Relaxed crystal structures

LiVO(PO4) (P-1), relaxed in r2SCAN+U:
{"group": "P-1", "cell": {"a": 6.835, "b": 7.125, "c": 7.82, "alpha": 90.02, "beta": 88.65, "gamma": 62.92}, "sites": [["Li", "2i", 0.1904, 0.3194, 0.4298], ["Li", "2i", 0.2946, 0.7898, 0.0723], ["V", "2i", 0.2508, 0.5293, 0.7661], ["V", "2i", 0.2552, 0.0257, 0.7368], ["P", "2i", 0.2322, 0.7419, 0.4078], ["P", "2i", 0.2701, 0.2526, 0.0934], ["O", "2i", 0.0544, 0.4124, 0.1795], ["O", "2i", 0.0704, 0.8499, 0.2632], ["O", "2i", 0.1457, 0.6165, 0.5239], ["O", "2i", 0.2439, 0.0811, 0.9914], ["O", "2i", 0.2268, 0.7589, 0.8327], ["O", "2i", 0.2675, 0.2415, 0.674], ["O", "2i", 0.2671, 0.9032, 0.5132], ["O", "2i", 0.3669, 0.3643, 0.9746], ["O", "2i", 0.423, 0.1571, 0.2454], ["O", "2i", 0.4434, 0.5907, 0.313]]}

LiVO(PO4) (Cmme), relaxed in r2SCAN+U:
{"group": "Cmme", "cell": {"a": 8.771, "b": 9.003, "c": 4.423}, "sites": [["Li", "4c", 0, 0, 0], ["V", "4g", 0, 0.25, 0.4173], ["P", "4b", 0.25, 0, 0.5], ["O", "4g", 0, 0.25, 0.7798], ["O", "16o", 0.1488, 0.0962, 0.2945]]}

LiVO(AsO4) (Cmme), relaxed in r2SCAN+U:
{"group": "Cmme", "cell": {"a": 9.163, "b": 9.216, "c": 4.484}, "sites": [["Li", "4c", 0, 0, 0], ["V", "4g", 0, 0.25, 0.4058], ["As", "4b", 0.25, 0, 0.5], ["O", "4g", 0, 0.25, 0.7637], ["O", "16o", 0.1424, 0.1008, 0.2767]]}

Li4V5O8(AsO4)3 (Pm), relaxed in r2SCAN+U:
{"group": "Pm", "cell": {"a": 13.088, "b": 6.458, "c": 4.593, "beta": 93.25}, "sites": [["Li", "2c", 0, 0.2497, 0], ["Li", "2c", 0.5017, 0.2556, -0.0108], ["V", "1a", 0.1181, 0, 0.5887], ["V", "1a", 0.6203, 0, 0.5878], ["V", "1b", 0.3814, 0.5, 0.4002], ["V", "1b", 0.8811, 0.5, 0.4087], ["V", "1a", 0.374, 0, 0.4712], ["As", "1a", 0.8721, 0, 0.482], ["As", "1b", 0.1284, 0.5, 0.5164], ["As", "1b", 0.629, 0.5, 0.5117], ["O", "1a", 0.0938, 0, 0.241], ["O", "1a", 0.5985, 0, 0.2394], ["O", "1a", 0.4771, 0, 0.7268], ["O", "1a", 0.9738, 0, 0.7324], ["O", "1a", 0.2646, 0, 0.6454], ["O", "1a", 0.7673, 0, 0.6689], ["O", "1b", 0.4059, 0.5, 0.7489], ["O", "1b", 0.9043, 0.5, 0.7566], ["O", "1b", 0.0266, 0.5, 0.2668], ["O", "1b", 0.5278, 0.5, 0.2608], ["O", "1b", 0.2336, 0.5, 0.3311], ["O", "1b", 0.7346, 0.5, 0.3276], ["O", "2c", 0.1168, 0.2883, 0.7286], ["O", "2c", 0.6175, 0.2893, 0.7244], ["O", "2c", 0.3837, 0.2175, 0.2601], ["O", "2c", 0.8839, 0.2114, 0.2703]]}

Li4V5O8(AsO4)3 (Pm), relaxed in HSE06:
{"group": "Pm", "cell": {"a": 13.048, "b": 6.451, "c": 4.666, "beta": 92.98}, "sites": [["Li", "2c", 0, 0.2496, 0], ["Li", "2c", 0.5018, 0.2556, -0.0099], ["V", "1a", 0.1174, 0, 0.5852], ["V", "1a", 0.6194, 0, 0.5848], ["V", "1b", 0.3821, 0.5, 0.405], ["V", "1b", 0.8818, 0.5, 0.4123], ["V", "1a", 0.3747, 0, 0.4734], ["As", "1a", 0.8727, 0, 0.4832], ["As", "1b", 0.1279, 0.5, 0.5152], ["As", "1b", 0.6283, 0.5, 0.5114], ["O", "1a", 0.0936, 0, 0.2471], ["O", "1a", 0.5979, 0, 0.2461], ["O", "1a", 0.4763, 0, 0.7258], ["O", "1a", 0.9736, 0, 0.7305], ["O", "1a", 0.2647, 0, 0.6382], ["O", "1a", 0.7664, 0, 0.6617], ["O", "1b", 0.406, 0.5, 0.7441], ["O", "1b", 0.9047, 0.5, 0.7506], ["O", "1b", 0.0269, 0.5, 0.2688], ["O", "1b", 0.5279, 0.5, 0.2633], ["O", "1b", 0.2345, 0.5, 0.338], ["O", "1b", 0.7354, 0.5, 0.3358], ["O", "2c", 0.1161, 0.288, 0.7222], ["O", "2c", 0.6163, 0.289, 0.7188], ["O", "2c", 0.3847, 0.2166, 0.2686], ["O", "2c", 0.8849, 0.2117, 0.2767]]}

LiVO(AsO4) (Pnma), relaxed in r2SCAN+U:
{"group": "Pnma", "cell": {"a": 7.523, "b": 6.474, "c": 7.456}, "sites": [["Li", "4b", 0.5, 0, 0], ["V", "4c", 0.1722, 0.25, 0.2261], ["As", "4c", 0.8757, 0.25, 0.8739], ["O", "4c", 0.6884, 0.25, 0.0009], ["O", "4c", 0.0625, 0.25, -0.0056], ["O", "8d", 0.8732, 0.0451, 0.7346], ["O", "4c", 0.3828, 0.25, 0.1688]]}

Li8V9O12(AsO4)7 (Pm), relaxed in r2SCAN+U:
{"group": "Pm", "cell": {"a": 13.073, "b": 12.905, "c": 4.588, "beta": 93.27}, "sites": [["Li", "2c", -0.0004, 0.1246, 0.0025], ["Li", "2c", 0, 0.3748, 0], ["Li", "2c", 0.5016, 0.1278, -0.0036], ["Li", "2c", 0.4997, 0.375, -0.0046], ["V", "1a", 0.1175, 0, 0.5911], ["V", "1a", 0.6196, 0, 0.5927], ["V", "1b", 0.1197, 0.5, 0.5909], ["V", "1b", 0.6198, 0.5, 0.5883], ["V", "2c", 0.3807, 0.2511, 0.4059], ["V", "2c", 0.8806, 0.2501, 0.4102], ["V", "1a", 0.3736, 0, 0.4768], ["As", "1a", 0.8713, 0, 0.4842], ["As", "1b", 0.372, 0.5, 0.4788], ["As", "1b", 0.8724, 0.5, 0.4824], ["As", "2c", 0.128, 0.2499, 0.5185], ["As", "2c", 0.6283, 0.2506, 0.5161], ["O", "1a", 0.0934, 0, 0.2428], ["O", "1a", 0.5976, 0, 0.244], ["O", "1a", 0.4766, 0, 0.7335], ["O", "1a", 0.9732, 0, 0.7345], ["O", "1a", 0.2641, 0, 0.6507], ["O", "1a", 0.7666, 0, 0.6727], ["O", "1b", 0.0961, 0.5, 0.2428], ["O", "1b", 0.5964, 0.5, 0.2401], ["O", "1b", 0.4739, 0.5, 0.7284], ["O", "1b", 0.9741, 0.5, 0.7331], ["O", "1b", 0.2668, 0.5, 0.6652], ["O", "1b", 0.7669, 0.5, 0.6669], ["O", "2c", 0.4046, 0.2524, 0.7546], ["O", "2c", 0.9039, 0.2502, 0.7585], ["O", "2c", 0.0261, 0.2496, 0.2684], ["O", "2c", 0.5267, 0.251, 0.2654], ["O", "2c", 0.2333, 0.2498, 0.3327], ["O", "2c", 0.7338, 0.2506, 0.331], ["O", "2c", 0.1164, 0.1441, 0.7312], ["O", "2c", 0.6167, 0.145, 0.7286], ["O", "2c", 0.1167, 0.3556, 0.7306], ["O", "2c", 0.6171, 0.3561, 0.7291], ["O", "2c", 0.3834, 0.1092, 0.267], ["O", "2c", 0.8828, 0.1057, 0.2719], ["O", "2c", 0.3831, 0.3947, 0.2648], ["O", "2c", 0.884, 0.3943, 0.2703]]}

Li8V9O12(AsO4)7 (Pm), relaxed in r2SCAN+U:
{"group": "Pm", "cell": {"a": 7.537, "b": 12.967, "c": 7.462, "beta": 90.08}, "sites": [["Li", "2c", 0.4986, 0.1259, 0.0029], ["Li", "2c", 0.5, 0.3752, 0], ["Li", "2c", -0.0002, 0.1271, 0.4992], ["Li", "2c", 0.0003, 0.3757, 0.4998], ["V", "1a", 0.1723, 0, 0.2282], ["V", "1a", 0.6715, 0, 0.2767], ["V", "1b", 0.173, 0.5, 0.2264], ["V", "1b", 0.6721, 0.5, 0.274], ["V", "2c", 0.8272, 0.2515, 0.7731], ["V", "2c", 0.3281, 0.2502, 0.7268], ["V", "1a", 0.8742, 0, 0.8729], ["As", "1a", 0.3748, 0, 0.6282], ["As", "1b", 0.8761, 0.5, 0.8745], ["As", "1b", 0.3761, 0.5, 0.6262], ["As", "2c", 0.1239, 0.2506, 0.1262], ["As", "2c", 0.6236, 0.2505, 0.3743], ["O", "1a", 0.6893, 0, 0.0077], ["O", "1a", 0.188, 0, 0.5009], ["O", "1b", 0.689, 0.5, 0.0011], ["O", "1b", 0.1889, 0.5, 0.4992], ["O", "2c", 0.3113, 0.25, 0.9998], ["O", "2c", 0.8112, 0.2517, 0.5004], ["O", "1a", 0.0578, 0, 1.0027], ["O", "1a", 0.5618, 0, 0.5087], ["O", "1b", 0.0626, 0.5, 0.995], ["O", "1b", 0.5621, 0.5, 0.5053], ["O", "2c", 0.9378, 0.2531, 0.0052], ["O", "2c", 0.4378, 0.2496, 0.4953], ["O", "1a", 0.3819, 0, 0.1715], ["O", "1a", 0.8805, 0, 0.3383], ["O", "1b", 0.3827, 0.5, 0.1682], ["O", "1b", 0.8824, 0.5, 0.3312], ["O", "2c", 0.6172, 0.2503, 0.8316], ["O", "2c", 0.1185, 0.2511, 0.6681], ["O", "2c", 0.8769, 0.1063, 0.7373], ["O", "2c", 0.8732, 0.3983, 0.734], ["O", "2c", 0.3721, 0.1024, 0.7675], ["O", "2c", 0.3739, 0.3977, 0.7655], ["O", "2c", 0.1251, 0.1476, 0.2648], ["O", "2c", 0.1281, 0.3525, 0.2663], ["O", "2c", 0.6264, 0.1477, 0.2362], ["O", "2c", 0.6252, 0.3527, 0.2347]]}

Li8V9O12(AsO4)7 (P1), relaxed in r2SCAN+U:
{"group": "P1", "cell": {"a": 13.848, "b": 7.251, "c": 8.145, "alpha": 90.03, "beta": 88.74, "gamma": 62.68}, "sites": [["Li", "1a", 0.0952, 0.3194, 0.4298], ["Li", "1a", 0.5966, 0.3163, 0.4277], ["Li", "1a", 0.8963, 0.7035, 0.5447], ["Li", "1a", 0.3971, 0.7052, 0.545], ["Li", "1a", 0.1369, 0.7984, 0.0466], ["Li", "1a", 0.6362, 0.7987, 0.0462], ["Li", "1a", 0.8564, 0.2245, 0.9259], ["Li", "1a", 0.3557, 0.2251, 0.9256], ["V", "1a", 0.12, 0.5448, 0.7506], ["V", "1a", 0.6209, 0.5442, 0.7501], ["V", "1a", 0.8718, 0.4787, 0.2217], ["V", "1a", 0.3735, 0.4774, 0.2207], ["V", "1a", 0.1241, 0.041, 0.7255], ["V", "1a", 0.6241, 0.0396, 0.7247], ["V", "1a", 0.8682, 0.9831, 0.246], ["V", "1a", 0.3688, 0.9832, 0.2475], ["V", "1a", 0.1085, 0.7552, 0.3979], ["As", "1a", 0.6101, 0.755, 0.3988], ["As", "1a", 0.8828, 0.2668, 0.5733], ["As", "1a", 0.3827, 0.2683, 0.5734], ["As", "1a", 0.1334, 0.2684, 0.0752], ["As", "1a", 0.6338, 0.2678, 0.0734], ["As", "1a", 0.8588, 0.7546, 0.8983], ["As", "1a", 0.3597, 0.755, 0.8976], ["O", "1a", 0.0168, 0.4469, 0.1621], ["O", "1a", 0.5174, 0.4477, 0.1592], ["O", "1a", 0.9762, 0.5744, 0.8157], ["O", "1a", 0.4761, 0.5764, 0.8105], ["O", "1a", 0.0284, 0.8598, 0.231], ["O", "1a", 0.5307, 0.8586, 0.2348], ["O", "1a", 0.9622, 0.1655, 0.7379], ["O", "1a", 0.4622, 0.1653, 0.7374], ["O", "1a", 0.0604, 0.6203, 0.5243], ["O", "1a", 0.5605, 0.6254, 0.5213], ["O", "1a", 0.9323, 0.3965, 0.4508], ["O", "1a", 0.4328, 0.3967, 0.4501], ["O", "1a", 0.1229, 0.0758, 0.9721], ["O", "1a", 0.6225, 0.0761, 0.9703], ["O", "1a", 0.8676, 0.9493, 0.001], ["O", "1a", 0.3703, 0.947, 0.0017], ["O", "1a", 0.1055, 0.773, 0.8136], ["O", "1a", 0.6059, 0.7733, 0.8116], ["O", "1a", 0.8866, 0.2498, 0.1604], ["O", "1a", 0.3868, 0.2493, 0.1604], ["O", "1a", 0.1338, 0.2504, 0.6704], ["O", "1a", 0.6332, 0.2495, 0.668], ["O", "1a", 0.8596, 0.773, 0.3041], ["O", "1a", 0.3607, 0.7725, 0.3042], ["O", "1a", 0.1206, 0.9432, 0.5069], ["O", "1a", 0.6224, 0.9434, 0.5009], ["O", "1a", 0.8715, 0.0774, 0.4712], ["O", "1a", 0.3706, 0.0797, 0.4713], ["O", "1a", 0.1888, 0.3836, 0.9505], ["O", "1a", 0.6892, 0.3826, 0.9485], ["O", "1a", 0.8032, 0.6404, 0.0236], ["O", "1a", 0.305, 0.6389, 0.0225], ["O", "1a", 0.2104, 0.175, 0.2435], ["O", "1a", 0.7102, 0.1739, 0.2421], ["O", "1a", 0.7824, 0.8477, 0.7295], ["O", "1a", 0.2823, 0.8497, 0.7301], ["O", "1a", 0.2288, 0.5891, 0.3107], ["O", "1a", 0.7263, 0.5791, 0.3125], ["O", "1a", 0.7664, 0.4425, 0.6593], ["O", "1a", 0.2663, 0.4444, 0.6589]]}
